Relaxed structures: PtSTe on PtSeS

In the stack, the two sheets are strained by up to about 3% to share a cell.

The stack (Pt25S25Se13Te12), relaxed in r2SCAN+rVV10:
75
Lattice="13.0067 0 0 -6.5034 11.2642 0 0 0 22.7331" pbc="T T F"
Se 2.001 0.58 6.998
Se 11.501 1.448 6.998
Se 8.003 2.31 7.003
Se 4.5 3.176 7.002
Se 0.995 4.046 6.998
Se -2.503 4.914 6.999
Se 7.004 5.774 7.001
Se 3.5 6.637 6.998
Se 0.003 7.51 6.998
Se -3.496 8.378 6.998
Se 6.002 9.239 6.997
Se 2.502 10.106 7
Se -0.995 10.977 7
Pt 13.004 0 8.347
Pt 7.507 7.798 8.349
Pt 9.502 0.865 8.356
Pt 6.003 1.734 8.359
Pt 2.498 2.602 8.354
Pt -1.005 3.468 8.355
Pt 8.504 4.332 8.359
Pt 5.003 5.197 8.357
Pt 1.5 6.064 8.356
Pt -2 6.934 8.355
Pt 4.002 8.66 8.352
Pt 0.502 9.532 8.356
Pt -2.999 10.402 8.351
S 7.502 0.285 9.585
S 3.995 1.167 9.576
S 0.486 2.022 9.569
S 10 2.884 9.582
S 6.506 3.756 9.586
S 2.997 4.622 9.583
S -0.5 5.491 9.584
S 9.016 6.36 9.577
S 5.513 7.214 9.57
S 2.001 8.081 9.581
S -1.497 8.96 9.578
S -5.001 9.828 9.556
S 4.501 10.673 9.566
Te 4.653 0.164 13.08
Te 11.15 0.182 13.09
Te 1.407 2.047 13.086
Te 7.898 2.051 13.072
Te -1.856 3.926 13.075
Te 4.649 3.921 13.073
Te 1.396 5.803 13.07
Te 7.888 5.796 13.079
Te -1.861 7.672 13.077
Te 4.637 7.685 13.084
Te -5.111 9.551 13.098
Te 1.392 9.563 13.074
Pt 0.311 0.172 14.529
Pt 6.816 0.171 14.524
Pt 3.567 2.046 14.525
Pt 10.064 2.052 14.526
Pt 0.312 3.927 14.521
Pt 6.813 3.923 14.525
Pt -2.944 5.801 14.522
Pt 3.56 5.8 14.521
Pt 0.311 7.679 14.518
Pt 6.81 7.676 14.529
Pt -2.937 9.555 14.527
Pt 3.56 9.56 14.525
S 2.482 0.169 15.735
S 8.981 0.173 15.735
S -0.774 2.049 15.733
S 5.733 2.045 15.735
S 2.48 3.923 15.732
S 8.977 3.926 15.735
S -0.774 5.801 15.73
S 5.728 5.797 15.735
S -4.026 7.676 15.733
S 2.478 7.678 15.73
S -0.771 9.557 15.733
S 5.727 9.558 15.735
